Relaxed structures from a DFT study of an adlayer of cod on Ir(211)

They can include metastable forms and reference structures, such as a clean host or a free molecule. Learned potentials proposed many of the starting structures, and made any amorphous part.

A slab (C24H36Ir72), relaxed in rev-vdW-DF2 with the first 36 atoms held:
132
Lattice="10.5678 0 0 -2.1136 10.3543 0 0 0 27.5" pbc="T T F"
Ir 9.511 0.863 6
Ir 7.397 2.589 6
Ir 5.284 4.314 6
Ir 3.17 6.04 6
Ir 1.057 7.766 6
Ir -1.057 9.492 6
Ir 3.523 0 6.788
Ir 1.409 1.726 6.788
Ir -0.705 3.451 6.788
Ir 7.75 5.177 6.788
Ir 5.636 6.903 6.788
Ir 3.523 8.629 6.788
Ir 5.988 0.863 7.575
Ir 3.875 2.589 7.575
Ir 1.761 4.314 7.575
Ir -0.352 6.04 7.575
Ir 8.102 7.766 7.575
Ir 5.988 9.492 7.575
Ir 0 0 8.363
Ir 8.454 1.726 8.363
Ir 6.341 3.451 8.363
Ir 4.227 5.177 8.363
Ir 2.114 6.903 8.363
Ir 0 8.629 8.363
Ir 2.466 0.863 9.151
Ir 0.352 2.589 9.151
Ir 8.806 4.314 9.151
Ir 6.693 6.04 9.151
Ir 4.579 7.766 9.151
Ir 2.466 9.492 9.151
Ir 7.045 0 9.938
Ir 4.932 1.726 9.938
Ir 2.818 3.451 9.938
Ir 0.705 5.177 9.938
Ir -1.409 6.903 9.938
Ir 7.045 8.629 9.938
Ir 9.493 0.843 10.715
Ir 7.386 2.567 10.714
Ir 5.269 4.292 10.705
Ir 3.147 6.017 10.719
Ir 1.04 7.739 10.722
Ir -1.071 9.473 10.708
Ir 1.396 1.713 11.456
Ir 9.858 3.445 11.461
Ir 7.745 5.156 11.458
Ir 5.625 6.884 11.451
Ir 3.515 8.611 11.45
Ir 1.397 10.337 11.456
Ir 6.022 0.851 12.287
Ir 3.871 2.606 12.277
Ir 1.759 4.325 12.331
Ir -0.339 6.046 12.349
Ir 8.109 7.768 12.256
Ir 5.997 9.494 12.31
Ir 0.02 0.011 13.118
Ir 8.465 1.728 13.123
Ir 6.348 3.456 13.131
Ir 4.236 5.187 13.095
Ir 2.119 6.914 13.139
Ir 0.004 8.631 13.111
Ir 2.454 0.839 13.768
Ir 0.348 2.551 13.774
Ir 8.791 4.273 13.771
Ir 6.659 6.015 13.753
Ir 4.561 7.733 13.764
Ir 2.446 9.466 13.762
Ir 4.882 1.631 14.463
Ir 6.999 8.607 14.508
Ir 2.849 3.425 14.576
Ir 0.673 5.097 14.622
Ir 9.066 6.852 14.584
Ir 4.88 10.298 14.6
H 3.817 6.287 15.977
H 4.909 4.035 16.108
H 6.674 2.563 16.188
C 8.388 8.101 16.218
C 3.844 4.186 16.333
H 7.238 8.408 16.327
H 0.244 2.39 16.459
C 7.574 0.619 16.579
H 6.369 6.275 16.63
C 8.479 6.709 16.622
H -1.606 10.148 16.598
H 8.639 0.375 16.668
H 3.787 2.101 16.709
C 3.137 2.987 16.682
C 0.207 4.513 16.66
H -0.878 4.645 16.679
C 0.98 5.716 16.685
H 0.397 6.639 16.678
H -0.265 9.005 16.669
C 4.569 9.861 16.71
C 3.61 5.59 16.815
H 2.53 9.194 16.831
H 5.042 8.89 16.901
C -1.329 9.135 16.934
H 4.841 0.566 17.039
C 7.262 2.054 16.977
H 8.221 2.597 17.011
H 7.388 4.904 17.109
C 0.558 3.147 17.208
C 7.28 5.999 17.189
H -1.209 6.507 17.244
C 3.184 9.953 17.298
C 2.274 5.95 17.444
H 4.393 5.8 17.571
C 1.984 2.824 17.656
H 2.318 7.03 17.659
H 1.972 1.763 17.96
H -0.101 2.978 18.084
H 5.426 2.158 18.151
C 6.508 2.235 18.326
H 2.182 5.458 18.428
C -1.523 8.974 18.469
H 2.222 3.388 18.576
H 6.681 3.27 18.665
C 7.157 6.399 18.688
H -1.014 8.05 18.79
C 7.588 8.931 18.844
C 3.189 9.727 18.83
C 6.794 7.847 18.911
H 3.293 8.643 19.013
H -1.022 9.812 18.985
H 7.107 9.902 19.01
H 5.738 8.032 19.136
H 6.395 5.761 19.167
H 8.118 6.159 19.179
H 2.188 9.988 19.227
C 6.907 1.283 19.416
C 6.375 0.072 19.631
H 7.704 1.615 20.091
H 4.645 9.857 20.485

A slab (C24H36Ir72), relaxed in rev-vdW-DF2 with the first 36 atoms held:
132
Lattice="10.5678 0 0 -2.1136 10.3543 0 0 0 27.5" pbc="T T F"
Ir 9.511 0.863 6
Ir 7.397 2.589 6
Ir 5.284 4.314 6
Ir 3.17 6.04 6
Ir 1.057 7.766 6
Ir -1.057 9.492 6
Ir 3.523 0 6.788
Ir 1.409 1.726 6.788
Ir -0.705 3.451 6.788
Ir 7.75 5.177 6.788
Ir 5.636 6.903 6.788
Ir 3.523 8.629 6.788
Ir 5.988 0.863 7.575
Ir 3.875 2.589 7.575
Ir 1.761 4.314 7.575
Ir -0.352 6.04 7.575
Ir 8.102 7.766 7.575
Ir 5.988 9.492 7.575
Ir 0 0 8.363
Ir 8.454 1.726 8.363
Ir 6.341 3.451 8.363
Ir 4.227 5.177 8.363
Ir 2.114 6.903 8.363
Ir 0 8.629 8.363
Ir 2.466 0.863 9.151
Ir 0.352 2.589 9.151
Ir 8.806 4.314 9.151
Ir 6.693 6.04 9.151
Ir 4.579 7.766 9.151
Ir 2.466 9.492 9.151
Ir 7.045 0 9.938
Ir 4.932 1.726 9.938
Ir 2.818 3.451 9.938
Ir 0.705 5.177 9.938
Ir -1.409 6.903 9.938
Ir 7.045 8.629 9.938
Ir 9.492 0.843 10.722
Ir 7.386 2.569 10.712
Ir 5.27 4.295 10.706
Ir 3.148 6.019 10.719
Ir 1.041 7.739 10.722
Ir -1.073 9.471 10.711
Ir 1.391 1.708 11.457
Ir 9.857 3.442 11.461
Ir 7.744 5.157 11.452
Ir 5.621 6.888 11.452
Ir 3.515 8.613 11.454
Ir 1.392 10.331 11.458
Ir 6.008 0.862 12.28
Ir 3.867 2.607 12.271
Ir 1.764 4.317 12.321
Ir -0.316 6.036 12.318
Ir 8.112 7.782 12.257
Ir 5.987 9.511 12.307
Ir 0.004 0 13.129
Ir 8.458 1.738 13.131
Ir 6.347 3.46 13.122
Ir 4.234 5.191 13.09
Ir 2.119 6.915 13.135
Ir -0.003 8.616 13.132
Ir 2.444 0.836 13.769
Ir 0.345 2.55 13.769
Ir 8.786 4.297 13.773
Ir 6.659 6.019 13.762
Ir 4.577 7.745 13.778
Ir 2.442 9.459 13.76
Ir 4.869 1.636 14.454
Ir 7.029 8.55 14.533
Ir 2.849 3.429 14.566
Ir 0.67 5.103 14.617
Ir 9.017 6.814 14.553
Ir 4.858 10.325 14.604
H 3.736 6.333 15.948
H 4.912 4.115 16.066
H 7.448 2.917 16.259
C 3.847 4.232 16.307
H 0.325 2.365 16.389
C 7.897 8.746 16.444
H -0.969 10.084 16.355
C 7.437 0.784 16.544
C 8.72 7.502 16.544
H 4.495 0.045 16.582
H 8.515 0.645 16.645
C 0.206 4.472 16.646
H 3.846 2.145 16.699
C 3.176 3.017 16.666
H -0.882 4.582 16.66
C 0.943 5.691 16.705
H 0.323 6.582 16.744
H -0.807 7.807 16.745
C 4.517 9.973 16.74
H 5.896 2.262 16.76
C 3.574 5.629 16.789
H 10.237 0.507 16.948
C 6.984 2.168 16.925
H 6.944 8.678 16.996
H 5.057 9.056 16.992
C -1.873 9.925 16.975
H 7.89 5.547 17.085
C 0.595 3.11 17.163
C 3.109 9.995 17.312
C 2.241 5.938 17.451
H 4.373 5.866 17.521
H 2.798 8.95 17.468
C 2.022 2.827 17.631
C 8.249 6.464 17.584
H 2.261 7.013 17.694
H 2.038 1.768 17.931
H 6.183 6.996 17.945
H -0.073 2.892 18.022
H 9.12 6.162 18.188
H 4.78 1.479 18.404
C 7.338 2.517 18.399
H 8.364 2.921 18.418
H 2.18 5.423 18.425
H -0.675 8.825 18.419
C -1.444 9.616 18.44
C 7.119 6.897 18.533
C 5.067 0.442 18.642
H 2.233 3.394 18.555
H 6.689 3.357 18.717
H 1.17 0.15 18.856
H 4.22 0.011 19.201
H 6.919 6.038 19.202
C 7.266 1.388 19.401
C 7.229 8.124 19.403
C 8.003 9.223 19.372
C 6.292 0.474 19.508
H 8.113 1.312 20.089
H 7.78 9.964 20.146
H 6.471 8.121 20.196
H 4.285 10.04 20.26

A slab (C32H48Ir72), relaxed in rev-vdW-DF2 with the first 36 atoms held:
152
Lattice="10.5678 0 0 -2.1136 10.3543 0 0 0 27.5" pbc="T T F"
Ir 9.511 0.863 6
Ir 7.397 2.589 6
Ir 5.284 4.314 6
Ir 3.17 6.04 6
Ir 1.057 7.766 6
Ir -1.057 9.492 6
Ir 3.523 0 6.788
Ir 1.409 1.726 6.788
Ir -0.705 3.451 6.788
Ir 7.75 5.177 6.788
Ir 5.636 6.903 6.788
Ir 3.523 8.629 6.788
Ir 5.988 0.863 7.575
Ir 3.875 2.589 7.575
Ir 1.761 4.314 7.575
Ir -0.352 6.04 7.575
Ir 8.102 7.766 7.575
Ir 5.988 9.492 7.575
Ir 0 0 8.363
Ir 8.454 1.726 8.363
Ir 6.341 3.451 8.363
Ir 4.227 5.177 8.363
Ir 2.114 6.903 8.363
Ir 0 8.629 8.363
Ir 2.466 0.863 9.151
Ir 0.352 2.589 9.151
Ir 8.806 4.314 9.151
Ir 6.693 6.04 9.151
Ir 4.579 7.766 9.151
Ir 2.466 9.492 9.151
Ir 7.045 0 9.938
Ir 4.932 1.726 9.938
Ir 2.818 3.451 9.938
Ir 0.705 5.177 9.938
Ir -1.409 6.903 9.938
Ir 7.045 8.629 9.938
Ir 9.502 0.851 10.709
Ir 7.385 2.57 10.726
Ir 5.269 4.292 10.715
Ir 3.162 6.024 10.712
Ir 1.044 7.747 10.722
Ir -1.073 9.475 10.712
Ir 1.384 1.713 11.479
Ir 9.861 3.43 11.485
Ir 7.749 5.159 11.454
Ir 5.619 6.885 11.468
Ir 3.515 8.605 11.475
Ir 1.401 10.334 11.452
Ir 5.994 0.872 12.307
Ir 3.888 2.577 12.277
Ir 1.757 4.319 12.263
Ir -0.355 6.056 12.314
Ir 8.116 7.755 12.267
Ir 5.984 9.497 12.258
Ir 10.561 0.012 13.107
Ir 8.442 1.711 13.114
Ir 6.352 3.458 13.127
Ir 4.234 5.182 13.109
Ir 2.111 6.885 13.108
Ir 0.009 8.637 13.117
Ir 2.443 0.841 13.768
Ir 8.776 4.313 13.775
Ir 6.708 6.01 13.766
Ir 4.596 7.726 13.849
Ir 2.432 9.485 13.759
Ir 0.306 2.543 13.917
Ir 2.797 3.406 14.479
Ir 7.053 8.607 14.475
Ir 4.86 1.688 14.583
Ir 0.671 5.065 14.573
Ir 9.143 6.938 14.635
Ir 4.911 10.234 14.574
H 3.359 5.901 15.816
H 8.905 1.328 16.049
C 4.599 7.671 15.98
H 2.001 8.178 16.014
C 0.132 2.591 16.073
H 1.062 2.059 16.317
H 4.358 4.166 16.325
H 5.595 7.301 16.275
C 4.445 9.124 16.343
H -1.692 10.107 16.271
C 0.261 4.055 16.402
H 0.019 8.337 16.386
H 3.368 9.312 16.371
H 6.579 2.102 16.491
C 5.527 2.383 16.496
C 3.526 6.728 16.523
C -1.042 8.085 16.462
H -0.739 4.432 16.633
H 6.065 4.446 16.56
H 1.385 6.698 16.626
C 4.599 1.329 16.718
C 9.527 1.883 16.782
C -1.365 6.748 16.812
C 2.202 7.415 16.804
H 7.603 8.978 16.763
H 5.009 0.345 16.912
C 5.236 3.804 16.896
H 7.053 6.542 16.853
C 8.679 9.232 16.909
H 8.041 3.439 16.983
H 2.551 0.841 17.078
H -0.515 6.136 17.096
H 2.257 4.26 17.23
H 2.942 2.544 17.318
H 9.95 1.118 17.439
C 3.322 1.529 17.468
H 3.885 6.264 17.458
C 7.922 6.324 17.491
C 8.565 2.714 17.637
C 1.21 4.354 17.564
H 7.951 5.235 17.594
C 5.004 9.529 17.703
H 6.104 9.529 17.707
H 1.102 5.392 17.912
H 6.805 0.2 17.956
H 7.767 2.023 17.961
C 2.072 8.004 18.172
H 1.14 0.144 18.425
C 4.939 4.013 18.42
C -1.655 9.637 18.415
H 1.017 2.392 18.474
H 3.852 4.143 18.544
H 1.043 8.048 18.541
H 4.936 7.571 18.631
H 5.386 4.973 18.724
C 0.951 3.444 18.782
H 7.025 7.835 18.763
C 4.514 8.57 18.823
H 7.953 10.019 18.813
C 8.986 3.426 18.894
C 7.676 6.959 18.892
C 3.551 1.209 18.965
C 3.02 8.467 19.008
H 3.6 0.116 19.056
C 5.398 2.942 19.372
C -0.381 3.72 19.406
C -1.118 8.612 19.383
H 1.749 3.611 19.524
H 8.127 3.761 19.486
H 7.114 6.24 19.51
H 2.668 1.517 19.553
C 4.794 1.768 19.606
C 8.909 7.41 19.609
H 4.962 8.907 19.773
H 6.295 3.156 19.958
H 2.659 8.833 19.977
H -0.238 8.911 19.961
H -1.191 6.733 20.33
H 5.245 1.123 20.369
H -0.366 4.266 20.356

A slab (C32H48Ir72), relaxed in rev-vdW-DF2 with the first 36 atoms held:
152
Lattice="10.5678 0 0 -2.1136 10.3543 0 0 0 27.5" pbc="T T F"
Ir 9.511 0.863 6
Ir 7.397 2.589 6
Ir 5.284 4.314 6
Ir 3.17 6.04 6
Ir 1.057 7.766 6
Ir -1.057 9.492 6
Ir 3.523 0 6.788
Ir 1.409 1.726 6.788
Ir -0.705 3.451 6.788
Ir 7.75 5.177 6.788
Ir 5.636 6.903 6.788
Ir 3.523 8.629 6.788
Ir 5.988 0.863 7.575
Ir 3.875 2.589 7.575
Ir 1.761 4.314 7.575
Ir -0.352 6.04 7.575
Ir 8.102 7.766 7.575
Ir 5.988 9.492 7.575
Ir 0 0 8.363
Ir 8.454 1.726 8.363
Ir 6.341 3.451 8.363
Ir 4.227 5.177 8.363
Ir 2.114 6.903 8.363
Ir 0 8.629 8.363
Ir 2.466 0.863 9.151
Ir 0.352 2.589 9.151
Ir 8.806 4.314 9.151
Ir 6.693 6.04 9.151
Ir 4.579 7.766 9.151
Ir 2.466 9.492 9.151
Ir 7.045 0 9.938
Ir 4.932 1.726 9.938
Ir 2.818 3.451 9.938
Ir 0.705 5.177 9.938
Ir -1.409 6.903 9.938
Ir 7.045 8.629 9.938
Ir 9.503 0.85 10.705
Ir 7.385 2.571 10.721
Ir 5.262 4.296 10.721
Ir 3.163 6.027 10.715
Ir 1.047 7.747 10.722
Ir -1.075 9.476 10.713
Ir 1.388 1.712 11.477
Ir 9.864 3.429 11.484
Ir 7.743 5.158 11.451
Ir 5.611 6.889 11.476
Ir 3.521 8.606 11.486
Ir 1.403 10.337 11.458
Ir 5.991 0.873 12.3
Ir 3.893 2.573 12.284
Ir 1.764 4.316 12.261
Ir -0.351 6.053 12.298
Ir 8.11 7.758 12.26
Ir 5.983 9.496 12.256
Ir 10.551 0.012 13.103
Ir 8.442 1.71 13.093
Ir 6.353 3.458 13.114
Ir 4.22 5.184 13.133
Ir 2.104 6.893 13.126
Ir 0.011 8.641 13.098
Ir 2.451 0.846 13.778
Ir 8.773 4.323 13.759
Ir 6.694 6.02 13.768
Ir 2.433 9.5 13.773
Ir 0.33 2.543 13.91
Ir 4.555 7.712 13.916
Ir 2.798 3.401 14.488
Ir 7.031 8.578 14.469
Ir 4.899 1.73 14.611
Ir 0.671 5.072 14.554
Ir 9.137 6.938 14.587
Ir 4.91 10.233 14.562
H 8.491 2.476 15.841
H -0.812 10.167 15.937
C 0.042 2.604 16.046
H 5.148 4.452 16.13
H 2.773 6.387 16.054
C 4.494 7.731 16.08
H 0.369 8.005 16.135
H 9.233 0.956 16.338
H 5.45 7.238 16.322
C -0.71 8.059 16.281
H 6.799 1.933 16.448
C 0.149 4.067 16.363
C 4.559 9.204 16.385
H 0.882 2.03 16.462
C 9.27 2.044 16.497
C 5.816 2.408 16.454
H 6.852 4.259 16.493
H -0.874 4.444 16.509
H 3.535 9.541 16.565
H 8.278 9.501 16.613
C -1.19 9.422 16.665
C 4.725 1.556 16.783
C 5.851 3.891 16.775
C -1.357 6.889 16.763
C 3.349 6.977 16.792
H 1.976 8.642 16.909
H 4.955 0.52 17.04
H -0.715 6.069 17.067
H 2.631 1.605 17.282
H 3.459 3.153 17.333
H 7.301 6.09 17.252
H 7.354 7.842 17.251
H 6.487 9.601 17.327
H 2.028 4.011 17.399
H 1.245 5.565 17.439
C 1.05 4.49 17.515
H 3.791 6.235 17.478
C 7.927 6.949 17.533
C 3.573 2.089 17.568
C 2.342 7.835 17.576
C 5.417 9.603 17.583
H 1.44 7.231 17.753
H 7.28 0.276 17.88
C 8.903 2.42 17.953
H 8.745 3.512 17.995
C -0.664 9.817 18.048
H 0.439 9.841 17.981
H 1.167 0.515 18.218
H 7.931 1.973 18.199
C 5.539 4.262 18.263
H 4.463 4.47 18.361
H 6.038 5.216 18.486
H 5.4 7.642 18.501
C 5.213 8.683 18.808
C 2.681 8.434 18.913
C 9.908 2.026 18.982
C 0.519 4.256 18.957
C 8.149 6.909 19.046
C 3.801 1.865 19.085
H -0.433 4.805 19.052
H 3.608 0.802 19.302
C 5.925 3.247 19.297
H 8.635 5.949 19.306
C -0.982 9.098 19.33
H 9.839 1.01 19.389
C 0.318 2.836 19.412
C 3.858 8.795 19.441
H 1.796 8.602 19.539
C 5.16 2.204 19.643
H 3.028 2.427 19.641
H 1.224 4.76 19.64
H 7.167 6.849 19.55
H 5.986 8.934 19.552
C 8.928 7.995 19.727
H 6.889 3.375 19.799
H 1.01 2.455 20.169
H -0.524 9.645 20.168
H 5.532 1.529 20.421
H 3.833 9.235 20.444
H 8.96 7.829 20.812

A slab (C32H48Ir72), relaxed in rev-vdW-DF2 with the first 36 atoms held:
152
Lattice="10.5678 0 0 -2.1136 10.3543 0 0 0 27.5" pbc="T T F"
Ir 9.511 0.863 6
Ir 7.397 2.589 6
Ir 5.284 4.314 6
Ir 3.17 6.04 6
Ir 1.057 7.766 6
Ir -1.057 9.492 6
Ir 3.523 0 6.788
Ir 1.409 1.726 6.788
Ir -0.705 3.451 6.788
Ir 7.75 5.177 6.788
Ir 5.636 6.903 6.788
Ir 3.523 8.629 6.788
Ir 5.988 0.863 7.575
Ir 3.875 2.589 7.575
Ir 1.761 4.314 7.575
Ir -0.352 6.04 7.575
Ir 8.102 7.766 7.575
Ir 5.988 9.492 7.575
Ir 0 0 8.363
Ir 8.454 1.726 8.363
Ir 6.341 3.451 8.363
Ir 4.227 5.177 8.363
Ir 2.114 6.903 8.363
Ir 0 8.629 8.363
Ir 2.466 0.863 9.151
Ir 0.352 2.589 9.151
Ir 8.806 4.314 9.151
Ir 6.693 6.04 9.151
Ir 4.579 7.766 9.151
Ir 2.466 9.492 9.151
Ir 7.045 0 9.938
Ir 4.932 1.726 9.938
Ir 2.818 3.451 9.938
Ir 0.705 5.177 9.938
Ir -1.409 6.903 9.938
Ir 7.045 8.629 9.938
Ir 9.505 0.849 10.708
Ir 7.386 2.569 10.721
Ir 5.267 4.295 10.714
Ir 3.164 6.026 10.708
Ir 1.045 7.746 10.721
Ir -1.074 9.473 10.714
Ir 1.389 1.71 11.479
Ir 9.864 3.427 11.484
Ir 7.746 5.155 11.456
Ir 5.616 6.887 11.479
Ir 3.523 8.604 11.484
Ir 1.405 10.332 11.456
Ir 5.992 0.872 12.299
Ir 3.886 2.579 12.272
Ir 1.761 4.321 12.263
Ir -0.349 6.049 12.299
Ir 8.114 7.756 12.271
Ir 5.988 9.498 12.262
Ir 10.562 0.01 13.104
Ir 8.443 1.709 13.11
Ir 6.353 3.465 13.102
Ir 4.221 5.187 13.104
Ir 2.103 6.887 13.11
Ir 0.012 8.643 13.102
Ir 2.482 0.844 13.777
Ir 8.777 4.317 13.77
Ir 6.71 6.021 13.776
Ir 2.437 9.494 13.77
Ir 0.325 2.535 13.895
Ir 4.552 7.712 13.894
Ir 2.809 3.392 14.486
Ir 7.036 8.569 14.486
Ir 4.936 1.762 14.609
Ir 0.668 5.046 14.57
Ir -1.404 6.939 14.609
Ir 4.896 10.222 14.57
H 8.683 1.656 15.871
H 2.347 6.822 15.875
C 0.113 2.526 16.039
C 4.342 7.701 16.038
H 6.817 2.879 16.07
H 4.327 4.524 16.092
H 0.474 8.064 16.067
H 8.545 9.698 16.088
H 1.013 1.953 16.317
C 5.746 2.894 16.286
H 5.988 5.003 16.329
H 5.243 7.128 16.315
C -0.597 8.075 16.284
H -0.364 10.184 16.323
C 0.287 3.977 16.385
C 4.517 9.151 16.384
C 9.436 1.872 16.658
C 5.24 4.263 16.672
H -0.683 4.385 16.687
C 3.1 7.046 16.66
C -1.109 9.442 16.668
H 3.548 9.559 16.688
C 5.209 1.669 16.773
C -1.128 6.848 16.772
H 5.953 0.906 16.983
H 9.715 0.887 17.047
H 2.338 4.086 17.005
H -0.379 6.088 16.982
H 6.569 9.256 17.002
H 3.382 6.064 17.056
H 8.279 3.579 17.349
H 1.94 8.755 17.341
H 3.435 0.66 17.439
H 7.675 5.829 17.446
H 3.332 2.412 17.466
C 1.336 4.218 17.463
H 7.56 7.58 17.471
C 5.568 9.391 17.461
C 4.009 1.575 17.669
C 8.243 6.748 17.673
H 7.652 0.076 17.821
C 8.686 2.635 17.765
H 1.304 5.257 17.824
C 2.347 7.813 17.762
H 7.775 2.057 17.983
H 1.436 7.236 17.983
C 4.923 4.455 18.184
C -1.425 9.635 18.18
H 1.431 2.235 18.308
H 5.656 7.407 18.307
H 0.762 0.355 18.406
H 3.869 4.2 18.36
H 5.005 5.529 18.411
H 8.091 9.372 18.357
C 1.247 3.259 18.671
C 5.476 8.433 18.67
C 9.299 2.966 19.098
C 2.959 8.152 19.094
C 4.435 1.505 19.157
C 5.765 3.694 19.166
C 8.674 6.684 19.159
C -0.576 8.881 19.16
H 2.087 3.492 19.345
H 6.317 8.663 19.344
H 4.79 0.48 19.352
H 9.036 5.661 19.355
C -0.019 3.272 19.477
C 4.21 8.454 19.474
C 5.526 2.449 19.599
H 6.635 4.222 19.573
C -0.806 7.635 19.596
H 0.292 9.414 19.563
H 3.539 1.63 19.796
H 7.78 6.804 19.801
H 8.547 3.024 19.894
H 2.206 8.218 19.888
H -0.118 7.23 20.349
H 6.209 2.039 20.353
H 0.108 3.53 20.534
H 4.336 8.72 20.529
